Relaxed structures: bilayer SnP2S6

The layers stand free in vacuum.

One layer alone (2 P, 6 S and 1 Sn atoms), relaxed in r2SCAN+rVV10:
9
Lattice="6.0232 0 0 -3.0116 5.2163 0 0 0 25.92" pbc="T T F"
S -1.019 1.814 14.564
S 1.95 3.427 14.564
S -0.931 5.192 14.564
P 0 3.478 15.111
Sn 3.012 1.739 16.218
P 0 3.478 17.325
S 1.019 1.814 17.873
S -1.95 3.427 17.873
S 0.931 5.192 17.873
